Relaxed structures from a DFT study of a Si vacancy near the interface of pseudomorphic Si0.75Ge0.25 on Si(001)

They can include metastable forms and reference structures, such as a clean host or a free molecule. Learned potentials proposed many of the starting structures, and made any amorphous part.

A periodic cell (Ge30Si209, charge -3, net moment 1 μB), relaxed in r2SCAN:
239
Lattice="12.174 0 0 0 12.174 0 0 0 32.9198" pbc="T T T"
Si 7.91 0.589 0.711
Si 11.556 1.847 0.718
Si 3.033 3.027 0.732
Si 6.675 4.278 0.71
Ge 10.333 5.471 0.734
Si 1.827 6.68 0.732
Si 5.466 7.915 0.722
Ge 9.115 9.114 0.745
Ge 0.626 10.298 0.712
Si 4.264 11.558 0.736
Ge 0.008 0.013 2.11
Si 3.655 1.21 2.103
Ge 7.302 2.433 2.107
Si 10.954 3.632 2.127
Si 2.404 4.848 2.086
Si 6.102 6.101 2.077
Si 1.231 8.474 2.14
Si 4.85 9.724 2.104
Si 8.467 10.963 2.112
Si 9.733 7.285 2.167
Si 1.856 0.606 3.491
Si 5.463 1.788 3.49
Si 9.154 3.02 3.507
Si 0.59 4.274 3.475
Ge 4.249 5.497 3.463
Si 7.893 6.664 3.495
Si 11.577 7.884 3.506
Si 3.039 9.145 3.503
Si 6.663 10.327 3.479
Ge 10.301 11.557 3.521
Si 7.285 8.492 4.824
Si 9.711 1.231 4.915
Ge 1.19 2.435 4.881
Ge 4.85 3.624 4.901
Ge 8.469 4.809 4.941
Si 12.162 6.062 4.89
Si 3.611 7.32 4.872
Si 10.98 9.704 4.858
Si 2.496 10.997 4.87
Si 6.089 12.15 4.852
Si 7.877 0.634 6.238
Ge 9.138 9.065 6.224
Ge 0.636 10.383 6.245
Si 11.524 1.819 6.288
Si 3.012 3.023 6.293
Si 10.354 5.433 6.28
Si 1.817 6.675 6.252
Ge 5.475 7.87 6.26
Si 4.273 11.708 6.268
Si 6.654 4.092 6.395
Si 2.415 4.855 7.635
Si 9.707 7.231 7.638
Si 1.224 8.506 7.599
Ge 4.918 9.836 7.62
Ge 8.559 10.972 7.618
Si 0.08 0.063 7.669
Si 3.952 1.424 7.705
Si 10.873 3.609 7.672
Si 6.046 5.986 7.657
Si 6.977 2.149 7.793
Si 1.998 0.708 8.94
Si 8.962 2.953 8.968
Si 0.574 4.243 9
Si 4.264 5.3 9.048
Si 7.87 6.652 8.986
Ge 11.556 7.917 9.003
Ge 3.039 9.149 9.006
Si 6.708 10.519 9.049
Si 10.413 11.603 9.018
Ge 6.165 0.495 10.138
Si 4.86 3.34 10.293
Si 8.428 4.807 10.341
Ge 7.297 8.569 10.349
Si 2.441 11.042 10.346
Si 9.731 1.223 10.379
Si 1.286 2.456 10.36
Si 0.012 6.066 10.379
Ge 3.676 7.22 10.381
Si 10.973 9.781 10.4
Ge 4.347 11.708 11.629
Ge 11.609 1.805 11.719
Si 6.598 4.202 11.694
Ge 10.287 5.491 11.705
Si 0.649 10.377 11.733
Si 7.94 0.622 11.769
Si 3.059 3.101 11.764
Si 1.809 6.68 11.774
Si 5.5 7.885 11.775
Si 9.141 9.172 11.758
Si 3.612 1.255 13.114
Si 7.336 2.462 13.103
Si 6.093 6.045 13.113
Si 9.692 7.336 13.109
Si 1.252 8.548 13.09
Ge 4.897 9.786 13.097
Si 8.534 10.98 13.137
Si 0.019 12.146 13.143
Ge 10.96 3.661 13.157
Si 2.436 4.886 13.152
Si 1.842 0.58 14.495
Ge 5.481 1.84 14.497
Si 9.094 3.085 14.521
Si 0.64 4.275 14.514
Si 4.268 5.495 14.508
Si 7.896 6.702 14.497
Ge 11.558 7.958 14.472
Si 3.048 9.142 14.497
Si 6.732 10.364 14.523
Si 10.36 11.561 14.497
Ge 9.723 1.229 15.889
Ge 1.234 2.425 15.895
Si 4.876 3.689 15.897
Si 8.518 4.901 15.89
Ge 0.013 6.091 15.912
Si 3.668 7.323 15.87
Si 7.312 8.528 15.876
Si 10.951 9.776 15.901
Si 2.437 10.949 15.879
Si 6.088 12.162 15.897
Si 5.487 7.928 17.246
Si 7.883 0.601 17.283
Si 11.562 1.834 17.294
Si 3.08 3.062 17.278
Si 6.7 4.283 17.258
Si 10.325 5.483 17.282
Si 1.871 6.72 17.276
Si 9.13 9.136 17.254
Si 0.613 10.359 17.256
Si 4.258 11.562 17.251
Si 0.003 0.002 18.635
Si 3.664 1.219 18.624
Si 7.3 2.447 18.625
Si 10.951 3.662 18.641
Si 2.447 4.881 18.634
Si 6.088 6.104 18.623
Si 9.737 7.318 18.632
Si 1.227 8.537 18.628
Si 4.871 9.744 18.623
Si 8.518 10.953 18.633
Si 1.834 0.616 19.99
Si 5.482 1.831 19.995
Si 9.126 3.045 19.997
Si 0.613 4.273 19.991
Si 4.27 5.488 19.998
Si 7.911 6.708 19.995
Si 11.571 7.919 19.989
Si 3.049 9.14 19.995
Si 6.694 10.348 19.995
Si 10.348 11.564 19.993
Si 6.091 0.003 21.357
Si 9.738 1.217 21.357
Si 1.22 2.442 21.353
Si 4.871 3.657 21.358
Si 8.519 4.875 21.356
Si 0.002 6.094 21.357
Si 3.653 7.312 21.36
Si 7.301 8.526 21.364
Si 10.958 9.74 21.358
Si 2.44 10.965 21.359
Si 7.915 0.607 22.723
Si 11.567 1.829 22.717
Si 3.043 3.049 22.72
Si 6.697 4.263 22.723
Si 10.348 5.481 22.718
Si 1.827 6.701 22.722
Si 5.477 7.916 22.727
Si 9.132 9.132 22.723
Si 0.611 10.352 22.72
Si 4.264 11.571 22.723
Si -0.001 0.003 24.084
Si 3.651 1.221 24.085
Si 7.305 2.434 24.085
Si 10.956 3.653 24.083
Si 2.433 4.872 24.085
Si 6.085 6.087 24.088
Si 9.738 7.304 24.085
Si 1.216 8.525 24.086
Si 4.869 9.743 24.087
Si 8.523 10.957 24.089
Si 1.825 0.611 25.448
Si 5.478 1.825 25.449
Si 9.131 3.041 25.449
Si 0.607 4.261 25.449
Si 4.259 5.477 25.449
Si 11.564 7.913 25.45
Si 3.042 9.133 25.449
Si 7.914 6.693 25.45
Si 6.695 10.347 25.451
Si 10.349 11.567 25.451
Si 9.738 1.217 26.817
Si 1.214 2.435 26.815
Si 4.866 3.649 26.812
Si 8.518 4.863 26.813
Si 12.17 6.086 26.814
Si 3.648 7.304 26.809
Si 7.305 8.519 26.812
Si 10.955 9.739 26.814
Si 2.433 10.959 26.813
Si 6.083 12.172 26.814
Si 7.909 0.606 28.178
Si 11.564 1.826 28.183
Si 3.042 3.042 28.178
Si 6.69 4.254 28.177
Si 10.343 5.471 28.176
Si 1.824 6.695 28.175
Si 5.476 7.907 28.17
Si 9.129 9.13 28.178
Si 0.609 10.347 28.176
Si 4.257 11.564 28.18
Si 3.647 1.217 29.546
Si 7.295 2.427 29.545
Si 2.431 4.868 29.539
Si 6.074 6.08 29.536
Si 9.73 7.296 29.536
Si 1.218 8.521 29.54
Si 4.87 9.731 29.533
Si 8.519 10.955 29.544
Si 0 12.17 29.543
Si 10.952 3.65 29.551
Si 1.823 0.604 30.911
Si 5.471 1.822 30.917
Si 9.12 3.034 30.909
Si 0.611 4.261 30.909
Si 4.252 5.473 30.91
Si 7.898 6.691 30.895
Si 11.56 7.902 30.892
Si 3.051 9.12 30.902
Si 6.69 10.344 30.903
Si 10.347 11.563 30.907
Si 10.947 9.721 32.245
Si 9.737 1.21 32.279
Si 1.213 2.433 32.275
Si 4.852 3.648 32.281
Si 8.487 4.862 32.254
Si 0.014 6.094 32.267
Si 3.645 7.296 32.281
Si 7.273 8.508 32.259
Si 2.469 10.952 32.258
Si 6.081 12.164 32.277

A periodic cell (Ge30Si209, charge -2), relaxed in r2SCAN:
239
Lattice="12.174 0 0 0 12.174 0 0 0 32.9198" pbc="T T T"
Si 7.939 0.61 0.715
Si 11.601 1.86 0.736
Si 3.062 3.042 0.739
Si 6.709 4.293 0.719
Si 5.488 7.938 0.724
Ge 9.147 9.148 0.731
Ge 0.659 10.328 0.731
Si 4.29 11.58 0.742
Ge 10.386 5.478 0.763
Si 1.852 6.715 0.751
Ge 0.065 0.043 2.149
Si 3.691 1.231 2.118
Ge 7.339 2.451 2.12
Si 2.427 4.867 2.085
Si 6.129 6.125 2.073
Si 9.78 7.33 2.145
Si 4.879 9.749 2.112
Si 8.504 10.987 2.113
Si 11.031 3.634 2.167
Si 1.278 8.521 2.17
Ge 4.266 5.521 3.447
Si 1.922 0.632 3.547
Si 5.498 1.811 3.505
Si 9.204 3.034 3.511
Si 0.678 4.26 3.543
Si 7.937 6.724 3.455
Si 11.609 7.918 3.508
Si 6.695 10.359 3.475
Ge 10.338 11.578 3.527
Si 3.086 9.21 3.55
Si 7.318 8.527 4.813
Si 9.776 1.251 4.933
Ge 4.867 3.661 4.892
Ge 8.546 4.888 4.868
Si 0.021 6.088 4.879
Si 3.632 7.34 4.858
Si 11.023 9.736 4.873
Si 6.118 12.166 4.864
Ge 1.351 2.441 5.013
Si 2.601 11.075 4.972
Si 7.911 0.663 6.224
Si 1.829 6.708 6.237
Ge 5.494 7.894 6.228
Ge 9.161 9.103 6.226
Si 11.597 1.83 6.312
Si 6.718 4.232 6.259
Si 10.389 5.461 6.266
Ge 0.685 10.422 6.262
Si 4.389 11.838 6.422
Si 3.223 2.995 6.497
Si 6.969 2.323 7.593
Si 2.398 4.888 7.614
Si 6.048 6.028 7.622
Si 9.714 7.246 7.625
Si 1.229 8.524 7.599
Ge 4.931 9.826 7.599
Ge 8.569 11.002 7.634
Si 0.175 0.095 7.712
Si 10.861 3.615 7.654
Si 4.454 1.6 8.192
Si 8.919 2.949 8.928
Si 2.123 0.746 9.008
Si 0.559 4.242 8.991
Si 4.212 5.431 9.003
Si 7.877 6.627 8.964
Ge 11.554 7.919 8.998
Ge 3.032 9.187 9.002
Si 6.726 10.384 9.049
Si 10.451 11.605 9.013
Ge 5.929 0.191 10.131
Si 4.707 3.427 10.137
Si 9.648 1.197 10.334
Si 8.403 4.781 10.311
Si 1.212 2.436 10.363
Si 12.16 6.058 10.368
Ge 3.637 7.28 10.392
Ge 7.299 8.486 10.362
Si 10.939 9.765 10.401
Si 2.378 11.025 10.379
Si 6.535 4.137 11.596
Si 7.805 0.591 11.663
Ge 11.518 1.787 11.706
Si 3.005 3.066 11.732
Ge 10.254 5.473 11.69
Si 0.595 10.342 11.746
Ge 4.255 11.561 11.728
Si 1.778 6.665 11.771
Si 5.475 7.855 11.781
Si 9.113 9.145 11.759
Si 7.26 2.419 13.041
Si 3.577 1.222 13.097
Ge 10.912 3.645 13.148
Si 2.412 4.857 13.135
Si 6.038 5.978 13.065
Si 9.659 7.308 13.106
Si 1.209 8.516 13.102
Si 8.459 10.976 13.085
Si 12.136 12.131 13.13
Ge 4.855 9.697 13.168
Si 1.795 0.566 14.477
Ge 5.436 1.814 14.484
Si 9.029 3.053 14.477
Si 0.605 4.249 14.495
Si 4.233 5.463 14.5
Si 7.847 6.654 14.461
Ge 11.518 7.925 14.478
Si 2.993 9.089 14.53
Si 6.704 10.338 14.527
Si 10.293 11.545 14.465
Ge 9.675 1.212 15.865
Ge 1.198 2.405 15.886
Si 4.843 3.663 15.891
Si 8.473 4.866 15.867
Ge 12.16 6.06 15.907
Si 3.632 7.279 15.885
Si 7.281 8.488 15.858
Si 10.902 9.761 15.879
Si 2.397 10.934 15.869
Si 6.054 12.142 15.89
Si 5.458 7.906 17.241
Si 9.096 9.105 17.241
Si 0.57 10.346 17.239
Si 4.222 11.545 17.242
Si 7.849 0.584 17.275
Si 11.52 1.817 17.275
Si 3.046 3.041 17.272
Si 6.666 4.261 17.253
Si 10.288 5.45 17.262
Si 1.836 6.686 17.284
Si 3.637 1.203 18.619
Si 7.274 2.431 18.622
Si 10.921 3.642 18.633
Si 2.422 4.856 18.641
Si 6.066 6.086 18.62
Si 9.715 7.292 18.619
Si 1.197 8.523 18.615
Si 4.845 9.728 18.614
Si 8.489 10.932 18.619
Si 12.144 12.163 18.622
Si 1.805 0.603 19.981
Si 5.457 1.818 19.992
Si 9.101 3.031 19.994
Si 0.585 4.253 19.99
Si 4.249 5.474 19.997
Si 7.891 6.692 19.989
Si 11.548 7.902 19.98
Si 3.023 9.128 19.985
Si 6.669 10.335 19.989
Si 10.32 11.547 19.983
Si 9.721 1.204 21.352
Si 1.201 2.428 21.352
Si 4.857 3.647 21.358
Si 8.505 4.865 21.354
Si 12.161 6.083 21.353
Si 3.637 7.304 21.354
Si 7.287 8.516 21.358
Si 10.941 9.728 21.35
Si 2.422 10.955 21.352
Si 6.075 12.168 21.354
Si 7.901 0.6 22.722
Si 11.551 1.818 22.715
Si 3.029 3.041 22.718
Si 6.685 4.256 22.723
Si 10.336 5.474 22.717
Si 1.814 6.694 22.719
Si 5.464 7.91 22.722
Si 9.118 9.125 22.72
Si 0.596 10.343 22.715
Si 4.249 11.564 22.718
Si 3.647 1.218 24.084
Si 7.301 2.431 24.086
Si 10.951 3.65 24.081
Si 2.429 4.869 24.084
Si 6.081 6.085 24.087
Si 9.734 7.301 24.085
Si 1.212 8.522 24.084
Si 4.864 9.74 24.085
Si 8.518 10.954 24.088
Si 12.167 12.171 24.083
Si 1.822 0.61 25.447
Si 5.476 1.825 25.449
Si 0.605 4.262 25.448
Si 4.258 5.477 25.449
Si 11.562 7.913 25.45
Si 3.041 9.132 25.448
Si 9.129 3.042 25.45
Si 7.912 6.694 25.451
Si 6.693 10.347 25.451
Si 10.346 11.567 25.453
Si 6.091 0.003 26.816
Si 9.746 1.223 26.82
Si 1.222 2.44 26.814
Si 4.875 3.653 26.815
Si 8.525 4.869 26.817
Si 0.003 6.09 26.816
Si 3.657 7.307 26.812
Si 7.311 8.523 26.815
Si 10.961 9.742 26.816
Si 2.439 10.962 26.812
Si 7.918 0.614 28.182
Si 11.575 1.837 28.185
Si 3.052 3.048 28.179
Si 6.701 4.26 28.184
Si 10.353 5.48 28.183
Si 1.834 6.701 28.178
Si 5.487 7.912 28.177
Si 9.137 9.137 28.182
Si 0.617 10.353 28.178
Si 4.265 11.57 28.18
Si 0.019 0.009 29.542
Si 3.666 1.226 29.548
Si 2.45 4.878 29.543
Si 6.096 6.088 29.547
Si 9.748 7.31 29.544
Si 1.234 8.531 29.543
Si 4.885 9.741 29.536
Si 8.537 10.968 29.549
Si 7.317 2.438 29.553
Si 10.973 3.664 29.558
Si 1.844 0.617 30.912
Si 5.491 1.834 30.921
Si 9.147 3.047 30.92
Si 0.635 4.279 30.919
Si 4.271 5.485 30.918
Si 7.924 6.7 30.91
Si 11.58 7.92 30.899
Si 3.068 9.133 30.907
Si 6.706 10.359 30.904
Si 10.371 11.584 30.908
Si 10.983 9.751 32.248
Si 6.108 0.006 32.282
Si 9.773 1.228 32.293
Si 1.244 2.447 32.279
Si 4.881 3.662 32.288
Si 8.53 4.874 32.275
Si 0.044 6.118 32.279
Si 3.667 7.313 32.288
Si 7.296 8.528 32.261
Si 2.495 10.971 32.264

A periodic cell (Ge30Si209, charge -2), relaxed in r2SCAN:
239
Lattice="12.174 0 0 0 12.174 0 0 0 32.9198" pbc="T T T"
Si 7.911 0.588 0.71
Si 11.558 1.846 0.717
Si 3.034 3.027 0.731
Si 6.677 4.277 0.71
Ge 10.334 5.471 0.734
Si 1.828 6.68 0.731
Si 5.467 7.915 0.721
Ge 9.116 9.114 0.745
Ge 0.627 10.297 0.712
Si 4.265 11.557 0.734
Ge 0.009 0.013 2.109
Si 3.656 1.21 2.102
Ge 7.303 2.433 2.107
Si 10.956 3.631 2.125
Si 2.406 4.848 2.085
Si 6.103 6.101 2.076
Si 1.233 8.474 2.14
Si 4.851 9.724 2.103
Si 8.468 10.962 2.111
Si 9.734 7.285 2.166
Si 1.857 0.606 3.49
Si 5.464 1.787 3.49
Si 9.155 3.019 3.505
Si 0.591 4.273 3.475
Ge 4.25 5.496 3.463
Si 7.894 6.664 3.494
Si 11.578 7.883 3.506
Si 3.041 9.145 3.503
Si 6.664 10.326 3.478
Ge 10.303 11.555 3.52
Si 7.286 8.491 4.824
Si 9.713 1.23 4.914
Ge 1.192 2.434 4.88
Ge 4.852 3.624 4.9
Ge 8.471 4.808 4.938
Si 12.163 6.062 4.889
Si 3.613 7.32 4.872
Si 10.981 9.704 4.858
Si 2.497 10.998 4.87
Si 6.091 12.149 4.85
Si 7.879 0.632 6.236
Ge 9.138 9.064 6.225
Ge 0.637 10.382 6.245
Si 11.526 1.818 6.287
Si 3.013 3.023 6.292
Si 10.354 5.432 6.279
Si 1.817 6.674 6.252
Ge 5.475 7.869 6.26
Si 4.275 11.709 6.268
Si 6.657 4.091 6.393
Si 2.414 4.854 7.635
Si 9.708 7.229 7.638
Si 1.225 8.505 7.599
Ge 4.918 9.836 7.619
Ge 8.56 10.972 7.618
Si 0.082 0.062 7.669
Si 3.955 1.426 7.705
Si 10.872 3.607 7.671
Si 6.047 5.984 7.657
Si 6.975 2.147 7.789
Si 2.001 0.706 8.94
Si 8.959 2.951 8.967
Si 0.573 4.241 9
Si 4.264 5.296 9.048
Si 7.87 6.652 8.986
Ge 11.556 7.915 9.002
Ge 3.039 9.147 9.006
Si 6.706 10.52 9.049
Si 10.415 11.602 9.017
Ge 6.166 0.496 10.141
Si 4.857 3.336 10.296
Si 8.426 4.806 10.341
Ge 7.296 8.57 10.349
Si 2.442 11.04 10.346
Si 9.73 1.222 10.379
Si 1.285 2.455 10.36
Si 0.011 6.065 10.379
Ge 3.676 7.218 10.381
Si 10.973 9.779 10.4
Ge 4.347 11.706 11.63
Ge 11.607 1.804 11.718
Si 6.597 4.199 11.694
Ge 10.285 5.49 11.704
Si 0.648 10.376 11.733
Si 7.941 0.621 11.771
Si 3.056 3.099 11.767
Si 1.808 6.679 11.775
Si 5.499 7.884 11.774
Si 9.14 9.171 11.758
Si 3.612 1.254 13.116
Si 7.336 2.461 13.105
Si 6.091 6.044 13.113
Si 9.691 7.335 13.109
Si 1.252 8.547 13.091
Ge 4.897 9.785 13.097
Si 8.534 10.979 13.138
Si 0.018 12.146 13.143
Ge 10.959 3.661 13.157
Si 2.435 4.886 13.154
Si 1.84 0.579 14.495
Ge 5.48 1.84 14.498
Si 9.093 3.085 14.522
Si 0.638 4.275 14.515
Si 4.267 5.495 14.508
Si 7.894 6.701 14.496
Ge 11.557 7.957 14.472
Si 3.047 9.142 14.498
Si 6.731 10.364 14.523
Si 10.359 11.561 14.498
Ge 9.723 1.229 15.889
Ge 1.233 2.425 15.895
Si 4.875 3.689 15.898
Si 8.517 4.902 15.891
Ge 0.012 6.092 15.912
Si 3.667 7.323 15.871
Si 7.311 8.528 15.876
Si 10.95 9.776 15.902
Si 2.436 10.949 15.88
Si 6.087 12.162 15.898
Si 5.486 7.929 17.247
Si 7.882 0.601 17.283
Si 11.561 1.835 17.294
Si 3.079 3.063 17.279
Si 6.699 4.283 17.259
Si 10.323 5.483 17.282
Si 1.87 6.72 17.276
Si 9.129 9.137 17.254
Si 0.612 10.36 17.257
Si 4.257 11.562 17.252
Si 0.002 0.003 18.636
Si 3.663 1.22 18.625
Si 7.299 2.448 18.626
Si 10.95 3.663 18.642
Si 2.447 4.883 18.636
Si 6.087 6.105 18.625
Si 9.736 7.319 18.633
Si 1.226 8.537 18.629
Si 4.87 9.745 18.623
Si 8.517 10.954 18.633
Si 1.832 0.617 19.99
Si 5.481 1.832 19.996
Si 9.124 3.046 19.998
Si 0.611 4.274 19.992
Si 4.269 5.489 19.999
Si 7.91 6.709 19.995
Si 11.57 7.92 19.989
Si 3.048 9.141 19.996
Si 6.692 10.349 19.996
Si 10.347 11.565 19.994
Si 6.09 0.005 21.358
Si 9.737 1.218 21.357
Si 1.219 2.443 21.353
Si 4.871 3.658 21.359
Si 8.518 4.877 21.357
Si 0.001 6.096 21.358
Si 3.653 7.313 21.361
Si 7.3 8.527 21.365
Si 10.957 9.742 21.358
Si 2.439 10.966 21.359
Si 7.915 0.608 22.724
Si 11.566 1.83 22.717
Si 3.043 3.05 22.72
Si 6.696 4.264 22.724
Si 10.347 5.482 22.719
Si 1.826 6.702 22.723
Si 5.476 7.917 22.728
Si 9.131 9.133 22.724
Si 0.61 10.353 22.72
Si 4.263 11.572 22.723
Si -0.001 0.004 24.084
Si 3.651 1.223 24.085
Si 7.305 2.435 24.086
Si 10.955 3.655 24.083
Si 2.432 4.873 24.085
Si 6.085 6.088 24.088
Si 9.738 7.305 24.086
Si 1.216 8.527 24.086
Si 4.869 9.744 24.088
Si 8.523 10.958 24.089
Si 1.824 0.612 25.449
Si 5.477 1.826 25.448
Si 9.13 3.042 25.449
Si 0.607 4.262 25.449
Si 4.258 5.478 25.449
Si 7.914 6.694 25.45
Si 11.564 7.914 25.45
Si 3.042 9.134 25.449
Si 6.695 10.348 25.451
Si 10.349 11.568 25.452
Si 6.084 -0.001 26.814
Si 9.738 1.218 26.818
Si 1.214 2.436 26.815
Si 4.866 3.65 26.812
Si 8.518 4.865 26.814
Si 12.17 6.087 26.815
Si 3.648 7.305 26.809
Si 7.305 8.52 26.812
Si 10.956 9.74 26.815
Si 2.433 10.96 26.813
Si 7.909 0.606 28.178
Si 11.565 1.826 28.183
Si 3.042 3.042 28.177
Si 6.69 4.255 28.177
Si 10.343 5.471 28.177
Si 1.825 6.696 28.175
Si 5.477 7.908 28.169
Si 9.129 9.13 28.178
Si 0.609 10.347 28.176
Si 4.257 11.565 28.179
Si 3.648 1.217 29.546
Si 7.296 2.428 29.545
Si 2.432 4.869 29.539
Si 6.075 6.081 29.536
Si 9.731 7.297 29.536
Si 1.218 8.521 29.54
Si 4.871 9.731 29.533
Si 8.519 10.956 29.544
Si 0.001 12.17 29.543
Si 10.953 3.65 29.551
Si 1.824 0.604 30.91
Si 5.471 1.821 30.916
Si 9.121 3.034 30.908
Si 0.612 4.261 30.909
Si 4.253 5.474 30.909
Si 7.898 6.691 30.895
Si 11.561 7.902 30.892
Si 3.052 9.12 30.901
Si 6.69 10.344 30.902
Si 10.348 11.563 30.906
Si 10.948 9.721 32.245
Si 9.738 1.21 32.279
Si 1.214 2.433 32.275
Si 4.853 3.648 32.28
Si 8.488 4.862 32.254
Si 0.014 6.094 32.267
Si 3.646 7.296 32.281
Si 7.274 8.508 32.259
Si 2.469 10.952 32.257
Si 6.083 12.164 32.276

A periodic cell (Ge30Si209, charge -1, net moment 1 μB), relaxed in r2SCAN:
239
Lattice="12.174 0 0 0 12.174 0 0 0 32.9198" pbc="T T T"
Si 7.912 0.593 0.699
Si 11.556 1.851 0.71
Si 3.03 3.034 0.722
Si 6.678 4.284 0.7
Ge 10.337 5.474 0.732
Si 1.817 6.69 0.717
Si 5.466 7.923 0.701
Ge 9.123 9.118 0.728
Ge 0.619 10.306 0.712
Si 4.261 11.562 0.725
Ge 12.169 0.022 2.111
Si 3.649 1.215 2.089
Ge 7.306 2.438 2.093
Si 10.962 3.632 2.124
Si 2.393 4.858 2.067
Si 6.105 6.114 2.057
Si 1.223 8.478 2.133
Si 4.847 9.725 2.086
Si 8.476 10.965 2.092
Si 9.74 7.296 2.154
Ge 4.238 5.527 3.423
Si 6.672 10.318 3.444
Si 1.852 0.613 3.482
Si 5.462 1.795 3.467
Si 9.156 3.022 3.498
Si 0.597 4.278 3.478
Si 7.896 6.685 3.473
Si 11.574 7.891 3.51
Si 3.038 9.142 3.486
Ge 10.287 11.564 3.529
Ge 4.844 3.659 4.838
Si 7.29 8.504 4.814
Si 2.478 10.991 4.844
Si 6.098 12.139 4.801
Si 9.697 1.243 4.931
Ge 1.196 2.434 4.887
Ge 8.492 4.836 4.901
Si 12.163 6.065 4.891
Si 3.608 7.327 4.864
Si 10.974 9.714 4.864
Si 7.831 0.637 6.238
Ge 5.476 7.883 6.243
Ge 9.128 9.085 6.231
Ge 0.64 10.381 6.246
Si 4.295 11.649 6.203
Si 11.525 1.822 6.298
Si 3.048 3.042 6.271
Si 6.642 4.173 6.308
Si 10.349 5.441 6.281
Si 1.821 6.67 6.251
Si 4.045 1.378 7.586
Si 2.405 4.842 7.637
Si 6.046 6.013 7.641
Si 9.704 7.242 7.638
Si 1.228 8.502 7.599
Ge 4.928 9.829 7.619
Ge 8.557 11 7.633
Si 0.131 0.075 7.669
Si 6.844 2.239 7.673
Si 10.818 3.598 7.673
Si 2.088 0.709 8.952
Si 8.864 2.944 8.974
Si 0.549 4.228 8.998
Si 4.268 5.313 9.032
Si 7.866 6.665 8.986
Ge 11.557 7.917 9.004
Ge 3.047 9.139 9.004
Si 10.439 11.617 9.018
Si 6.699 10.529 9.066
Ge 6.074 0.428 10.248
Si 1.299 2.448 10.348
Si 8.43 4.825 10.346
Si 9.695 1.219 10.369
Si 4.919 3.448 10.383
Si 0.018 6.063 10.377
Ge 3.683 7.218 10.394
Ge 7.295 8.576 10.359
Si 10.972 9.782 10.401
Si 2.455 11.022 10.359
Ge 11.598 1.799 11.703
Ge 10.299 5.488 11.708
Si 0.647 10.371 11.735
Ge 4.318 11.637 11.715
Si 7.921 0.611 11.787
Si 3.068 3.066 11.773
Si 6.653 4.239 11.764
Si 1.815 6.668 11.778
Si 5.507 7.879 11.787
Si 9.142 9.173 11.764
Si 3.612 1.235 13.144
Si 7.346 2.451 13.132
Si 9.695 7.334 13.112
Si 1.255 8.539 13.094
Si 0.012 12.143 13.14
Ge 10.969 3.654 13.155
Si 2.454 4.873 13.154
Si 6.098 6.066 13.156
Ge 4.895 9.741 13.153
Si 8.531 10.973 13.152
Si 1.827 0.576 14.508
Ge 5.483 1.835 14.517
Si 9.11 3.077 14.534
Si 0.649 4.265 14.514
Si 4.269 5.489 14.527
Si 7.912 6.707 14.519
Ge 11.56 7.952 14.476
Si 3.034 9.121 14.526
Si 6.737 10.354 14.546
Si 10.36 11.556 14.504
Ge 9.73 1.222 15.902
Ge 1.232 2.422 15.908
Si 4.878 3.684 15.913
Si 8.526 4.895 15.9
Ge 0.02 6.085 15.912
Si 3.663 7.31 15.895
Si 7.32 8.525 15.9
Si 10.954 9.77 15.907
Si 2.432 10.944 15.889
Si 6.089 12.156 15.913
Si 7.886 0.598 17.293
Si 11.563 1.831 17.308
Si 3.079 3.057 17.289
Si 6.705 4.279 17.268
Si 10.333 5.477 17.287
Si 1.866 6.71 17.292
Si 5.488 7.922 17.259
Si 9.138 9.134 17.269
Si 0.611 10.355 17.267
Si 4.255 11.557 17.26
Si 3.664 1.215 18.633
Si 7.303 2.444 18.634
Si 2.446 4.874 18.648
Si 6.091 6.099 18.634
Si 9.743 7.312 18.64
Si 1.226 8.533 18.638
Si 4.871 9.74 18.631
Si 8.521 10.952 18.643
Si 0.004 12.172 18.645
Si 10.953 3.659 18.652
Si 1.834 0.613 19.998
Si 5.483 1.828 20.001
Si 9.126 3.045 20.005
Si 0.612 4.269 20.003
Si 4.271 5.485 20.005
Si 7.915 6.705 20.001
Si 11.572 7.917 19.999
Si 3.049 9.137 20.002
Si 6.694 10.346 20.001
Si 10.349 11.563 20.003
Si 6.091 0.002 21.363
Si 9.739 1.217 21.364
Si 1.22 2.438 21.361
Si 4.872 3.654 21.364
Si 8.52 4.874 21.362
Si 0.003 6.092 21.365
Si 3.655 7.309 21.365
Si 7.302 8.524 21.368
Si 10.958 9.739 21.365
Si 2.441 10.962 21.364
Si 7.915 0.607 22.727
Si 11.567 1.828 22.723
Si 3.044 3.048 22.724
Si 6.697 4.262 22.727
Si 10.348 5.481 22.723
Si 1.828 6.7 22.727
Si 5.478 7.915 22.73
Si 9.131 9.132 22.727
Si 0.611 10.351 22.724
Si 4.265 11.57 22.726
Si -0.001 0.003 24.087
Si 3.652 1.221 24.087
Si 7.305 2.434 24.088
Si 10.956 3.654 24.086
Si 2.434 4.872 24.088
Si 6.086 6.087 24.09
Si 9.738 7.304 24.088
Si 1.217 8.526 24.088
Si 4.87 9.743 24.089
Si 8.523 10.957 24.091
Si 1.825 0.612 25.449
Si 5.478 1.826 25.449
Si 9.13 3.043 25.449
Si 0.607 4.263 25.45
Si 4.26 5.478 25.45
Si 11.564 7.914 25.45
Si 3.043 9.134 25.45
Si 7.913 6.694 25.451
Si 6.695 10.348 25.452
Si 10.348 11.568 25.452
Si 6.083 0 26.814
Si 9.738 1.219 26.816
Si 1.215 2.437 26.813
Si 4.867 3.651 26.812
Si 8.518 4.866 26.813
Si 12.171 6.087 26.813
Si 3.65 7.305 26.808
Si 7.304 8.521 26.812
Si 10.955 9.74 26.813
Si 2.433 10.96 26.811
Si 7.908 0.61 28.175
Si 11.564 1.828 28.179
Si 3.042 3.043 28.175
Si 6.69 4.257 28.175
Si 10.343 5.474 28.173
Si 1.825 6.697 28.172
Si 5.476 7.91 28.169
Si 9.128 9.133 28.174
Si 0.609 10.349 28.172
Si 4.257 11.567 28.177
Si 0.001 -0.001 29.537
Si 3.648 1.219 29.543
Si 7.295 2.431 29.542
Si 10.952 3.653 29.545
Si 2.431 4.87 29.534
Si 6.075 6.083 29.534
Si 9.73 7.3 29.529
Si 1.218 8.523 29.533
Si 4.869 9.735 29.53
Si 8.519 10.96 29.538
Si 1.822 0.607 30.905
Si 5.47 1.825 30.912
Si 9.121 3.039 30.902
Si 0.609 4.263 30.902
Si 4.25 5.476 30.903
Si 7.9 6.695 30.89
Si 11.56 7.906 30.882
Si 3.048 9.125 30.897
Si 6.69 10.35 30.895
Si 10.349 11.568 30.898
Si 8.492 4.867 32.249
Si 7.276 8.515 32.248
Si 10.951 9.726 32.233
Si 9.738 1.216 32.27
Si 1.212 2.436 32.267
Si 4.852 3.653 32.274
Si 0.009 6.098 32.255
Si 3.642 7.3 32.271
Si 2.463 10.956 32.254
Si 6.081 12.168 32.269
